Relaxed structures from a DFT study of interstitial H in amorphous In-Zn oxide (In:Zn = 1:2)

They can include metastable forms and reference structures, such as a clean host or a free molecule. Learned potentials proposed many of the starting structures, and made any amorphous part.

A periodic cell (HIn24O84Zn48, charge +1), relaxed in r2SCAN:
157
Lattice="12.6061 0 0 0 12.6061 0 0 0 12.6061" pbc="T T T"
O 4.76 4.53 0.066
Zn 4.866 8.247 0.216
Zn 4.222 12.505 0.248
O 12.551 8.357 0.306
In 8.084 9.987 0.427
O 10.224 10.285 0.524
Zn 1.25 11.88 0.452
O 9.551 5.048 0.552
Zn 11.729 6.632 0.574
Zn 8.095 3.821 0.947
O 12.511 4.9 0.869
In 11.856 1.541 0.961
O 4.226 1.765 1.113
O 6.106 9.506 1.056
Zn 2.512 2.701 1.18
Zn 8.734 0.665 1.524
In 8.647 6.772 1.501
O 1.23 1.229 1.645
O 1.863 7.123 1.745
O 7.49 2.187 1.79
O 7.153 5.374 1.858
O 0.767 10.678 1.872
O 4.797 7.184 2.022
Zn 11.37 10.96 2.034
O 7.864 11.504 1.958
O 10.641 0.167 2.128
O 10.646 2.767 2.127
In 5.05 5.05 2.056
Zn 1.415 5.263 2.09
Zn 0.712 8.727 2.078
O 4.113 11.874 2.118
Zn 5.907 11.181 2.203
O 2.942 4.179 2.43
O 10.639 6.753 2.362
In 11.017 4.681 2.555
O 8.205 8.409 2.77
Zn 2.497 11.089 2.794
Zn 4.394 1.103 2.92
Zn 3.172 7.524 3.102
In 6.177 8.359 3.091
Zn 8.71 10.277 3.343
Zn 1.335 1.072 3.595
Zn 10.697 1.474 3.627
O 10.695 9.976 3.598
O 0.21 4.88 3.662
Zn 10.995 8.036 3.747
O 3.014 9.403 3.65
In 6.935 2.473 3.794
O 5.314 3.895 3.755
O 0.38 8.225 3.996
O 6.035 10.301 3.952
O 5.709 0.826 4.333
O 3.071 1.744 4.256
O 8.949 1.646 4.435
O 1.467 11.775 4.42
O 2.82 6.184 4.548
O 12.377 1.704 4.574
In 3.301 3.933 4.623
Zn 0.854 6.453 4.684
O 10.321 4.452 4.88
O 5.351 7.87 5.018
In 1.387 9.732 5.104
Zn 4.369 9.722 5.058
O 8.68 10.769 5.228
Zn 6.335 11.775 5.194
In 12.362 3.701 5.442
Zn 9.118 0.109 5.536
O 7.265 3.315 5.689
O 10.56 7.88 5.681
Zn 9.242 3.132 5.806
Zn 9.688 6.068 5.796
In 10.609 10.106 5.779
Zn 0.165 12.603 5.812
In 3.764 0.671 5.946
O 1.758 3.596 6.116
O 4.561 11.336 6.18
In 3.784 6.876 6.281
O 0.164 5.8 6.393
O 7.878 6.479 6.438
O 2.818 8.855 6.365
O 10.886 12.51 6.353
O 4.316 4.65 6.461
In 6.367 5.027 6.478
Zn 6.637 8.052 6.508
O 12.554 10.301 6.542
O 7.447 12.532 6.644
O 1.834 0.469 6.862
Zn 11.622 7.143 7.209
Zn 8.1 10.767 7.185
In 6.986 1.807 7.356
O 11.937 2.776 7.431
O 4.841 1.662 7.452
O 9.088 2.408 7.61
O 5.503 6.842 7.605
O 6.63 9.637 7.606
Zn 1.251 2.169 7.7
O 10.212 5.824 7.782
Zn 10.639 1.189 7.867
In 1.47 5.037 7.857
O 9.902 10.193 7.851
Zn 4.861 10.431 7.95
O 2.687 6.697 8.149
O 6.523 3.837 8.247
Zn 2.06 8.651 8.185
Zn 8.528 6.482 8.422
In 4.42 3.55 8.485
Zn 10.982 4.16 8.498
Zn 2.25 12.142 8.522
O 0.065 8.055 8.57
In 12.038 10.092 8.628
H 7.323 8.783 8.663
O 2.374 3.434 8.809
O 3.906 9.062 9.109
O 8.031 8.287 9.218
O 1.46 10.443 9.151
O 4.108 11.757 9.219
O 12.577 4.92 9.439
In 4.497 7.109 9.427
O 1.43 1.021 9.479
O 7.146 1.32 9.517
Zn 9.145 9.835 9.62
O 10.795 0.503 9.738
Zn 5.207 0.637 9.738
In 7.881 3.403 9.727
O 4.515 5.121 9.998
O 9.892 3.722 10.128
Zn 0.005 6.821 10.059
O 7.982 5.7 10.169
O 4.473 2.325 10.363
O 10.962 9.956 10.411
Zn 2.554 2.192 10.458
Zn 12.573 0.846 10.567
In 3.111 10.344 10.619
Zn 10.17 2.03 10.952
Zn 7.548 7.52 10.963
Zn 7.595 0.164 11.063
O 8.304 10.917 11.051
Zn 9.688 5.399 11.227
Zn 6.065 5.267 11.329
O 1.62 6.131 11.251
O 11.079 6.761 11.271
O 5.677 7.263 11.288
In 0.321 4.325 11.475
Zn 3.222 4.937 11.472
In 10.372 11.706 11.518
O 11.956 2.482 11.674
O 7.168 3.58 11.716
O 5.812 0.336 11.82
O 2.701 11.946 11.87
O 2.127 3.344 11.955
Zn 10.85 8.729 11.976
O 3.216 8.851 12.046
O 9.185 0.819 12.131
O 12.212 12.453 12.212
In 5.507 2.453 12.251
Zn 1.791 7.653 12.438
O 8.703 8.05 12.388

A periodic cell (HIn24O84Zn48, charge +1), relaxed in HSE06:
157
Lattice="12.6061 0 0 0 12.6061 0 0 0 12.6061" pbc="T T T"
O 4.757 4.536 0.062
Zn 4.874 8.254 0.206
Zn 4.204 12.511 0.246
O 12.551 8.346 0.318
In 8.092 9.995 0.417
Zn 1.226 11.82 0.404
O 10.226 10.298 0.509
O 9.539 5.055 0.557
Zn 11.701 6.631 0.568
Zn 8.072 3.828 0.942
O 12.518 4.918 0.87
In 11.883 1.539 0.971
O 4.231 1.772 1.097
O 6.122 9.499 1.053
Zn 2.519 2.71 1.177
Zn 8.744 0.657 1.535
In 8.638 6.77 1.508
O 1.236 1.254 1.661
O 7.535 2.196 1.826
O 7.14 5.385 1.84
O 1.875 7.135 1.754
O 0.769 10.676 1.867
In 5.052 5.049 2.048
O 4.807 7.181 2.032
Zn 11.36 10.967 2.044
O 7.877 11.482 1.953
O 10.66 0.183 2.128
O 10.698 2.782 2.128
Zn 1.416 5.282 2.106
Zn 0.719 8.726 2.088
O 4.118 11.877 2.112
Zn 5.909 11.162 2.205
O 2.942 4.188 2.434
O 10.624 6.74 2.367
In 11.035 4.688 2.553
O 8.191 8.371 2.806
Zn 2.495 11.095 2.798
Zn 4.396 1.107 2.913
Zn 3.183 7.528 3.111
In 6.174 8.353 3.094
Zn 8.7 10.247 3.354
Zn 1.339 1.092 3.606
Zn 10.703 1.5 3.623
O 10.693 9.964 3.598
O 5.311 3.874 3.722
O 0.203 4.896 3.67
O 3.005 9.41 3.654
In 6.943 2.468 3.801
Zn 10.998 8.027 3.752
O 0.382 8.224 4.006
O 6.045 10.29 3.953
O 5.731 0.825 4.299
O 3.088 1.738 4.271
O 8.963 1.636 4.447
O 1.448 11.766 4.423
O 12.382 1.72 4.584
In 3.317 3.934 4.616
O 2.829 6.184 4.554
Zn 0.866 6.453 4.702
O 10.331 4.447 4.901
O 5.346 7.874 5.018
In 1.382 9.732 5.102
Zn 4.367 9.722 5.052
O 8.704 10.766 5.232
Zn 6.321 11.788 5.187
In 12.367 3.712 5.443
Zn 9.136 0.105 5.557
O 7.26 3.312 5.687
O 10.556 7.87 5.684
Zn 0.164 0.01 5.804
Zn 9.238 3.121 5.804
Zn 9.685 6.061 5.816
In 10.609 10.083 5.78
In 3.759 0.673 5.957
O 1.762 3.617 6.094
O 4.552 11.344 6.17
In 3.789 6.872 6.276
O 4.337 4.647 6.443
O 0.168 5.799 6.408
O 2.806 8.844 6.352
O 10.902 12.511 6.376
In 6.374 5.012 6.489
O 7.869 6.46 6.456
Zn 6.629 8.039 6.511
O 12.541 10.258 6.54
O 7.448 12.529 6.638
O 1.842 0.471 6.866
Zn 11.621 7.138 7.215
Zn 8.099 10.756 7.167
O 4.854 1.674 7.425
In 6.994 1.798 7.356
O 11.94 2.795 7.43
O 9.077 2.399 7.61
O 5.491 6.831 7.599
O 6.633 9.629 7.604
Zn 1.249 2.173 7.685
O 10.212 5.831 7.801
O 9.908 10.184 7.848
Zn 10.637 1.199 7.875
In 1.467 5.035 7.855
Zn 4.867 10.429 7.946
O 2.69 6.682 8.13
Zn 2.057 8.639 8.171
O 6.526 3.83 8.251
Zn 8.526 6.482 8.438
In 4.427 3.549 8.466
Zn 10.987 4.167 8.517
Zn 2.237 12.148 8.539
O 0.064 8.046 8.584
In 12.04 10.071 8.62
H 7.337 8.784 8.669
O 2.387 3.437 8.771
O 3.898 9.047 9.099
O 1.452 10.439 9.147
O 8.037 8.296 9.226
O 4.105 11.746 9.215
In 4.496 7.103 9.411
O 1.417 1.033 9.481
O 7.143 1.319 9.51
O 12.593 4.907 9.46
Zn 9.154 9.845 9.62
Zn 5.204 0.628 9.744
In 7.869 3.39 9.73
O 10.785 0.524 9.754
O 4.505 5.122 9.98
O 9.866 3.72 10.132
Zn 12.601 6.807 10.072
O 7.965 5.703 10.181
O 4.464 2.326 10.334
Zn 2.545 2.222 10.428
O 10.973 9.987 10.403
Zn 12.558 0.869 10.566
In 3.109 10.324 10.598
Zn 10.174 2.042 10.979
Zn 7.54 7.53 10.967
Zn 7.59 0.173 11.074
O 8.307 10.923 11.055
Zn 9.67 5.402 11.236
Zn 6.055 5.269 11.312
O 1.613 6.134 11.264
O 11.058 6.778 11.272
O 5.665 7.265 11.265
In 0.331 4.327 11.495
Zn 3.221 4.947 11.461
In 10.368 11.723 11.518
O 11.958 2.496 11.696
O 7.145 3.563 11.706
O 5.795 0.352 11.805
O 2.131 3.35 11.944
O 2.706 11.899 11.866
O 3.221 8.845 12.027
Zn 10.882 8.761 11.969
O 9.179 0.816 12.135
In 5.47 2.464 12.214
O 12.206 12.465 12.208
Zn 1.794 7.656 12.45
O 8.674 8.052 12.413

A periodic cell (In24O84Zn48), relaxed in r2SCAN:
156
Lattice="12.6061 0 0 0 12.6061 0 0 0 12.6061" pbc="T T T"
O 4.786 4.539 0.053
Zn 4.884 8.247 0.228
O 12.55 8.364 0.295
Zn 4.228 12.499 0.253
In 8.072 9.978 0.412
Zn 1.245 11.881 0.445
O 10.217 10.278 0.51
O 9.553 5.035 0.574
Zn 11.731 6.64 0.577
O 12.514 4.907 0.865
In 11.848 1.523 0.952
Zn 8.097 3.8 0.96
O 4.232 1.766 1.115
O 6.106 9.507 1.073
Zn 2.518 2.701 1.178
Zn 8.734 0.645 1.518
In 8.635 6.772 1.495
O 1.229 1.227 1.626
O 1.873 7.137 1.744
O 7.503 2.165 1.81
O 7.162 5.356 1.876
O 0.772 10.679 1.864
O 4.813 7.179 2.038
Zn 11.363 10.948 2.015
O 7.866 11.493 1.952
O 10.644 0.16 2.133
O 10.658 2.763 2.121
In 5.059 5.044 2.05
Zn 1.416 5.279 2.086
Zn 0.713 8.732 2.074
O 4.115 11.876 2.119
Zn 5.907 11.167 2.23
O 2.942 4.192 2.414
O 10.639 6.757 2.353
In 11.012 4.682 2.545
O 8.206 8.396 2.785
Zn 2.502 11.088 2.8
Zn 4.417 1.101 2.927
Zn 3.185 7.533 3.109
In 6.186 8.338 3.155
Zn 8.703 10.273 3.345
Zn 1.331 1.074 3.577
Zn 10.696 1.478 3.626
O 10.7 9.965 3.58
O 5.304 3.852 3.726
O 0.209 4.897 3.655
Zn 11 8.031 3.743
O 3.022 9.408 3.662
In 6.935 2.444 3.813
O 0.387 8.234 3.993
O 6.036 10.296 3.966
O 3.062 1.764 4.228
O 5.707 0.799 4.361
O 8.96 1.662 4.447
O 1.436 11.784 4.402
O 2.826 6.184 4.548
O 12.382 1.726 4.557
In 3.308 3.947 4.613
Zn 0.865 6.466 4.681
O 10.325 4.46 4.874
O 5.363 7.85 5.063
In 1.399 9.744 5.107
Zn 4.396 9.693 5.095
O 8.709 10.79 5.215
Zn 6.29 11.706 5.31
In 12.367 3.715 5.436
Zn 9.109 0.109 5.531
O 7.265 3.326 5.692
O 10.571 7.878 5.678
Zn 0.159 0.018 5.8
Zn 9.242 3.147 5.814
Zn 9.676 6.073 5.793
In 10.618 10.11 5.765
In 3.746 0.718 5.93
O 1.766 3.606 6.11
O 4.418 11.373 6.141
In 3.81 6.879 6.285
O 10.893 12.539 6.343
O 0.177 5.807 6.388
O 7.885 6.489 6.428
O 2.805 8.84 6.371
O 4.335 4.652 6.452
In 6.389 5.05 6.5
O 12.557 10.3 6.539
Zn 6.706 8.074 6.695
O 7.47 12.55 6.66
O 1.814 0.493 6.855
Zn 11.624 7.137 7.204
O 6.476 9.863 7.192
Zn 8.126 10.746 7.217
In 6.987 1.816 7.357
O 11.941 2.784 7.423
O 4.834 1.671 7.458
O 9.095 2.44 7.629
O 5.508 6.829 7.631
Zn 1.244 2.182 7.705
O 10.227 5.801 7.769
O 9.922 10.223 7.835
Zn 10.634 1.197 7.859
In 1.48 5.048 7.856
Zn 4.817 10.465 7.923
O 6.525 3.828 8.25
O 2.704 6.696 8.158
Zn 2.058 8.64 8.19
In 4.425 3.568 8.484
Zn 10.982 4.148 8.507
Zn 8.615 6.556 8.464
Zn 2.233 12.145 8.501
O 0.063 8.05 8.572
In 12.021 10.088 8.624
O 2.377 3.44 8.806
O 8.049 8.238 9.148
O 3.903 9.074 9.105
O 1.447 10.449 9.15
O 4.087 11.773 9.214
O 12.586 4.918 9.439
In 4.531 7.133 9.449
O 1.428 1.025 9.481
O 7.145 1.323 9.518
Zn 9.083 9.727 9.58
O 10.796 0.506 9.728
Zn 5.205 0.646 9.72
In 7.895 3.411 9.729
O 4.53 5.132 10.001
O 9.912 3.719 10.145
Zn 0.001 6.818 10.063
O 7.963 5.651 10.202
O 4.47 2.33 10.359
O 10.925 9.929 10.39
Zn 2.554 2.197 10.454
Zn 12.571 0.833 10.565
In 3.108 10.35 10.614
Zn 7.556 7.587 10.862
Zn 10.172 2.022 10.959
O 8.297 10.907 11.038
Zn 7.589 0.15 11.052
Zn 9.663 5.402 11.247
Zn 6.114 5.277 11.321
O 1.624 6.134 11.256
O 11.078 6.743 11.278
O 5.697 7.272 11.304
In 0.325 4.324 11.475
Zn 3.24 4.946 11.468
In 10.354 11.681 11.479
O 11.969 2.473 11.673
O 7.189 3.538 11.733
O 5.804 0.331 11.808
O 2.703 11.948 11.872
O 2.139 3.353 11.953
Zn 10.824 8.714 11.963
O 3.23 8.853 12.043
O 9.189 0.804 12.126
In 5.505 2.452 12.241
O 12.197 12.432 12.2
Zn 1.797 7.664 12.434
O 8.683 8.034 12.385

A periodic cell (In24O84Zn48), relaxed in HSE06:
156
Lattice="12.6061 0 0 0 12.6061 0 0 0 12.6061" pbc="T T T"
O 4.778 4.543 0.051
Zn 4.892 8.255 0.215
Zn 4.21 12.505 0.248
O 12.55 8.353 0.307
In 8.082 9.987 0.4
Zn 1.222 11.827 0.402
O 10.221 10.291 0.495
O 9.543 5.04 0.58
Zn 11.704 6.639 0.572
O 12.522 4.923 0.866
In 11.875 1.523 0.962
Zn 8.073 3.808 0.956
O 4.236 1.771 1.097
O 6.125 9.499 1.066
Zn 2.524 2.711 1.174
Zn 8.744 0.636 1.529
In 8.627 6.768 1.505
O 1.236 1.25 1.642
O 7.547 2.174 1.845
O 1.884 7.148 1.754
O 7.148 5.367 1.857
O 0.775 10.678 1.862
O 7.88 11.471 1.946
In 5.061 5.043 2.043
O 4.821 7.175 2.046
Zn 11.352 10.955 2.026
O 10.663 0.177 2.133
O 10.71 2.779 2.122
Zn 1.418 5.295 2.102
Zn 0.72 8.732 2.084
O 4.122 11.879 2.112
Zn 5.911 11.147 2.229
O 2.941 4.199 2.419
O 10.626 6.744 2.358
In 11.031 4.689 2.543
O 8.193 8.354 2.828
Zn 2.504 11.093 2.804
Zn 4.416 1.106 2.919
Zn 3.194 7.535 3.117
In 6.181 8.33 3.154
Zn 8.69 10.241 3.357
Zn 1.336 1.092 3.588
Zn 10.703 1.504 3.622
O 10.696 9.952 3.58
O 5.302 3.836 3.698
O 0.202 4.911 3.663
Zn 11.004 8.022 3.747
O 3.015 9.415 3.666
In 6.944 2.441 3.819
O 0.39 8.233 4.003
O 6.048 10.283 3.965
O 3.079 1.758 4.245
O 5.73 0.799 4.323
O 1.425 11.776 4.406
O 8.974 1.652 4.458
O 12.388 1.74 4.568
In 3.322 3.947 4.608
O 2.833 6.183 4.554
Zn 0.875 6.465 4.699
O 10.335 4.455 4.893
O 5.352 7.85 5.055
In 1.395 9.744 5.106
Zn 4.394 9.696 5.088
O 8.732 10.789 5.219
Zn 6.283 11.729 5.289
In 12.371 3.726 5.438
Zn 9.131 0.107 5.554
O 7.26 3.322 5.689
O 10.569 7.867 5.679
Zn 0.161 0.029 5.794
Zn 9.239 3.137 5.809
Zn 9.672 6.067 5.811
In 10.616 10.082 5.766
In 3.743 0.716 5.941
O 1.769 3.627 6.089
O 4.427 11.382 6.13
In 3.811 6.875 6.279
O 4.354 4.649 6.435
O 0.18 5.805 6.403
O 7.874 6.47 6.439
O 2.794 8.832 6.359
O 10.91 12.544 6.368
In 6.394 5.035 6.508
O 12.543 10.26 6.534
O 7.469 12.552 6.65
Zn 6.685 8.061 6.673
O 1.823 0.495 6.86
Zn 11.622 7.131 7.212
O 6.481 9.841 7.215
Zn 8.12 10.74 7.192
O 4.847 1.682 7.43
In 6.996 1.809 7.359
O 11.946 2.805 7.423
O 9.085 2.431 7.624
O 5.496 6.819 7.621
Zn 1.243 2.186 7.689
O 10.224 5.809 7.787
O 9.927 10.214 7.829
Zn 10.632 1.209 7.869
In 1.476 5.046 7.853
Zn 4.822 10.462 7.921
O 2.705 6.681 8.138
Zn 2.056 8.628 8.177
O 6.526 3.822 8.25
In 4.432 3.566 8.464
Zn 10.986 4.159 8.524
Zn 8.603 6.556 8.477
Zn 2.22 12.152 8.52
O 0.061 8.042 8.584
In 12.022 10.069 8.613
O 2.39 3.443 8.769
O 3.892 9.057 9.099
O 1.437 10.446 9.146
O 8.078 8.236 9.182
O 4.083 11.761 9.21
In 4.533 7.127 9.43
O 1.415 1.038 9.483
O 7.142 1.325 9.512
O 12.601 4.907 9.458
Zn 9.097 9.738 9.582
O 10.786 0.528 9.745
Zn 5.202 0.637 9.726
In 7.879 3.407 9.735
O 4.519 5.132 9.983
O 9.884 3.715 10.147
Zn 12.597 6.806 10.075
O 7.945 5.643 10.213
O 4.461 2.331 10.331
Zn 2.545 2.227 10.424
O 10.942 9.964 10.383
Zn 12.555 0.859 10.564
In 3.104 10.33 10.595
Zn 7.552 7.588 10.879
Zn 10.174 2.034 10.984
O 8.302 10.916 11.043
Zn 7.584 0.162 11.063
Zn 6.099 5.279 11.308
Zn 9.648 5.402 11.256
O 1.617 6.137 11.267
O 11.059 6.759 11.279
O 5.683 7.273 11.281
In 0.334 4.329 11.495
Zn 3.237 4.956 11.457
In 10.35 11.699 11.479
O 11.968 2.49 11.695
O 7.165 3.521 11.728
O 5.787 0.346 11.793
O 2.14 3.359 11.941
O 2.705 11.902 11.868
Zn 10.858 8.746 11.954
O 3.231 8.851 12.028
O 9.182 0.802 12.131
In 5.468 2.461 12.206
O 12.191 12.447 12.197
Zn 1.8 7.665 12.446
O 8.659 8.036 12.417

A periodic cell (HIn24O84Zn48, charge +1), relaxed in r2SCAN:
157
Lattice="12.6061 0 0 0 12.6061 0 0 0 12.6061" pbc="T T T"
O 4.765 4.54 0.054
Zn 4.863 8.248 0.207
Zn 4.213 12.515 0.245
O 12.546 8.363 0.302
In 8.078 9.992 0.412
Zn 1.237 11.883 0.448
O 10.219 10.289 0.516
O 9.55 5.046 0.557
Zn 11.725 6.636 0.572
Zn 8.092 3.818 0.946
O 12.508 4.905 0.864
In 11.847 1.539 0.955
O 4.221 1.774 1.109
O 6.099 9.511 1.052
Zn 2.505 2.707 1.174
Zn 8.733 0.665 1.519
In 8.64 6.774 1.495
O 1.223 1.233 1.641
O 1.855 7.129 1.742
O 7.49 2.184 1.793
O 7.15 5.372 1.861
O 0.76 10.683 1.871
In 5.047 5.05 2.047
O 4.792 7.186 2.016
Zn 11.359 10.961 2.024
O 7.862 11.504 1.953
O 10.637 0.169 2.13
O 10.648 2.768 2.127
Zn 1.411 5.268 2.085
Zn 0.705 8.732 2.075
O 4.11 11.882 2.115
Zn 5.904 11.191 2.189
O 2.939 4.186 2.427
O 10.635 6.758 2.357
In 11.012 4.685 2.546
O 8.203 8.407 2.776
Zn 2.491 11.096 2.785
Zn 4.392 1.113 2.917
Zn 3.168 7.527 3.094
In 6.173 8.367 3.071
Zn 8.705 10.277 3.339
Zn 1.334 1.078 3.59
Zn 10.698 1.479 3.625
O 3.008 9.407 3.642
O 10.688 9.979 3.595
O 5.308 3.891 3.746
O 0.206 4.887 3.658
Zn 10.99 8.037 3.742
In 6.932 2.478 3.792
O 6.037 10.312 3.94
O 0.376 8.233 3.996
O 5.701 0.831 4.339
O 3.07 1.749 4.254
O 8.946 1.646 4.43
O 1.474 11.78 4.42
O 2.818 6.196 4.547
O 12.377 1.705 4.575
In 3.302 3.941 4.62
Zn 0.849 6.459 4.68
O 10.322 4.451 4.878
O 5.35 7.896 5.006
Zn 4.369 9.736 5.031
In 1.388 9.737 5.103
O 8.67 10.765 5.233
Zn 6.354 11.782 5.177
In 12.361 3.707 5.438
Zn 9.121 0.11 5.522
O 7.263 3.314 5.688
O 10.559 7.882 5.678
Zn 0.165 0 5.809
Zn 9.24 3.134 5.802
Zn 9.69 6.064 5.797
In 10.612 10.101 5.773
In 3.769 0.677 5.941
O 1.759 3.606 6.111
O 4.582 11.332 6.177
In 3.785 6.889 6.276
O 10.883 12.511 6.348
O 0.162 5.808 6.392
O 7.881 6.476 6.408
O 2.828 8.878 6.372
O 4.321 4.663 6.458
In 6.375 5.028 6.484
Zn 6.662 8.022 6.459
O 12.555 10.308 6.54
O 7.445 12.53 6.649
O 1.839 0.475 6.859
Zn 11.616 7.144 7.21
Zn 8.164 10.824 7.213
In 6.988 1.812 7.361
O 11.934 2.785 7.427
O 4.842 1.661 7.451
O 9.087 2.409 7.604
O 5.505 6.874 7.586
O 6.638 9.654 7.605
Zn 1.249 2.179 7.692
O 10.198 5.836 7.786
Zn 10.641 1.197 7.862
In 1.47 5.048 7.856
O 9.911 10.191 7.85
Zn 4.768 10.441 7.927
O 2.693 6.707 8.147
O 6.518 3.835 8.244
Zn 2.052 8.648 8.186
Zn 8.554 6.577 8.448
H 7.046 9.095 8.391
In 4.418 3.554 8.481
Zn 10.974 4.17 8.497
Zn 2.23 12.154 8.527
O 0.062 8.06 8.568
In 12.031 10.097 8.627
O 2.371 3.442 8.803
O 3.914 9.073 9.108
O 7.981 8.294 9.191
O 1.457 10.445 9.151
O 4.09 11.772 9.223
O 12.575 4.928 9.434
In 4.519 7.117 9.422
O 1.416 1.036 9.475
O 7.144 1.327 9.516
Zn 9.134 9.731 9.627
O 10.791 0.507 9.73
Zn 5.206 0.644 9.735
In 7.88 3.423 9.728
O 4.522 5.128 9.988
O 9.894 3.726 10.127
Zn 12.602 6.827 10.06
O 7.964 5.687 10.181
O 4.465 2.329 10.357
O 10.95 9.945 10.404
Zn 2.546 2.202 10.453
Zn 12.565 0.851 10.568
In 3.103 10.352 10.623
Zn 10.163 2.033 10.95
Zn 7.543 7.564 10.916
O 8.302 10.916 11.041
Zn 7.591 0.163 11.059
Zn 9.668 5.41 11.23
O 1.617 6.138 11.246
Zn 6.085 5.28 11.324
O 11.071 6.761 11.272
O 5.672 7.27 11.288
In 0.317 4.33 11.47
Zn 3.226 4.948 11.46
In 10.358 11.701 11.493
O 11.953 2.485 11.672
O 7.172 3.568 11.722
O 5.804 0.339 11.814
O 2.69 11.957 11.87
O 2.127 3.356 11.95
Zn 10.837 8.728 11.979
O 3.208 8.861 12.047
O 9.183 0.819 12.126
In 5.5 2.46 12.242
O 12.198 12.45 12.205
Zn 1.785 7.658 12.434
O 8.687 8.048 12.389

A periodic cell (HIn24O84Zn48, charge +1), relaxed in HSE06:
157
Lattice="12.6061 0 0 0 12.6061 0 0 0 12.6061" pbc="T T T"
O 4.756 4.547 0.053
Zn 4.869 8.256 0.197
Zn 4.194 12.521 0.243
O 12.546 8.35 0.315
In 8.086 9.999 0.402
Zn 1.211 11.818 0.396
O 10.221 10.301 0.5
O 9.538 5.053 0.562
Zn 11.695 6.634 0.566
Zn 8.069 3.826 0.945
O 12.515 4.922 0.865
In 11.874 1.537 0.963
O 4.226 1.781 1.095
O 6.115 9.504 1.051
Zn 2.511 2.717 1.173
Zn 8.743 0.656 1.53
In 8.63 6.771 1.502
O 1.229 1.26 1.658
O 7.533 2.192 1.83
O 7.136 5.383 1.842
O 1.869 7.141 1.751
O 0.762 10.68 1.863
O 7.874 11.482 1.947
In 5.048 5.05 2.042
O 4.801 7.183 2.026
Zn 11.35 10.967 2.033
O 10.656 0.185 2.129
O 10.699 2.784 2.126
Zn 1.412 5.287 2.102
Zn 0.711 8.73 2.086
O 4.115 11.886 2.111
Zn 5.907 11.172 2.193
O 2.938 4.195 2.432
O 10.62 6.744 2.362
In 11.031 4.692 2.545
O 8.189 8.367 2.814
Zn 2.487 11.103 2.788
Zn 4.391 1.116 2.911
Zn 3.178 7.532 3.104
In 6.17 8.363 3.072
Zn 8.694 10.245 3.35
Zn 1.338 1.099 3.602
Zn 10.705 1.505 3.62
O 3 9.416 3.646
O 10.686 9.966 3.594
O 5.305 3.872 3.716
O 0.199 4.903 3.667
Zn 10.993 8.027 3.747
In 6.937 2.471 3.8
O 6.048 10.301 3.943
O 0.379 8.232 4.006
O 5.717 0.83 4.312
O 3.085 1.744 4.27
O 8.96 1.635 4.439
O 1.45 11.771 4.42
O 12.382 1.724 4.585
In 3.315 3.942 4.614
O 2.828 6.196 4.555
Zn 0.862 6.459 4.699
O 10.333 4.447 4.897
O 5.345 7.899 5.004
Zn 4.367 9.735 5.026
In 1.383 9.737 5.101
O 8.696 10.764 5.236
Zn 6.342 11.794 5.173
In 12.366 3.719 5.44
Zn 9.141 0.109 5.542
O 7.258 3.307 5.686
O 10.557 7.871 5.679
Zn 0.167 0.014 5.8
Zn 9.238 3.123 5.795
Zn 9.686 6.058 5.816
In 10.614 10.079 5.771
In 3.772 0.68 5.952
O 1.763 3.627 6.09
O 4.574 11.338 6.171
In 3.789 6.885 6.273
O 4.343 4.659 6.442
O 0.167 5.806 6.407
O 7.87 6.456 6.423
O 2.815 8.865 6.358
O 10.902 12.511 6.369
In 6.382 5.011 6.493
Zn 6.653 8.005 6.457
O 12.543 10.263 6.539
O 7.448 12.527 6.645
O 1.851 0.477 6.86
Zn 11.615 7.14 7.216
Zn 8.166 10.81 7.193
O 4.859 1.671 7.428
In 7.002 1.804 7.365
O 11.94 2.805 7.426
O 9.081 2.397 7.595
O 5.493 6.864 7.58
O 6.646 9.642 7.605
Zn 1.25 2.183 7.675
O 10.197 5.845 7.804
O 9.917 10.182 7.845
Zn 10.642 1.208 7.869
In 1.466 5.047 7.857
Zn 4.777 10.44 7.926
O 2.695 6.692 8.13
O 6.522 3.829 8.246
Zn 2.049 8.637 8.172
H 7.058 9.095 8.388
In 4.426 3.554 8.463
Zn 10.977 4.178 8.515
Zn 8.548 6.579 8.465
Zn 2.218 12.159 8.541
O 0.062 8.05 8.582
In 12.034 10.075 8.618
O 2.386 3.445 8.765
O 3.908 9.059 9.095
O 1.45 10.442 9.146
O 7.987 8.304 9.201
O 4.088 11.761 9.219
In 4.517 7.112 9.405
O 1.405 1.046 9.475
O 7.142 1.331 9.513
O 12.589 4.914 9.455
Zn 9.141 9.744 9.626
O 10.781 0.528 9.744
Zn 5.202 0.638 9.739
In 7.86 3.421 9.74
O 4.512 5.129 9.972
O 9.864 3.723 10.129
Zn 12.592 6.813 10.073
O 7.947 5.686 10.192
O 4.456 2.333 10.33
Zn 2.538 2.231 10.422
O 10.961 9.976 10.394
Zn 12.549 0.875 10.564
In 3.101 10.332 10.601
Zn 7.535 7.573 10.919
Zn 10.165 2.044 10.973
O 8.305 10.924 11.046
Zn 7.584 0.174 11.072
Zn 9.652 5.412 11.238
Zn 6.07 5.287 11.316
O 1.609 6.139 11.258
O 11.05 6.779 11.271
O 5.66 7.274 11.266
In 0.326 4.332 11.491
Zn 3.223 4.958 11.45
In 10.354 11.718 11.492
O 11.953 2.5 11.692
O 7.144 3.555 11.719
O 5.786 0.356 11.8
O 2.13 3.36 11.939
O 2.696 11.908 11.866
Zn 10.873 8.76 11.969
O 3.212 8.852 12.024
O 9.177 0.816 12.131
In 5.461 2.471 12.208
O 12.192 12.462 12.199
Zn 1.788 7.659 12.446
O 8.655 8.05 12.414
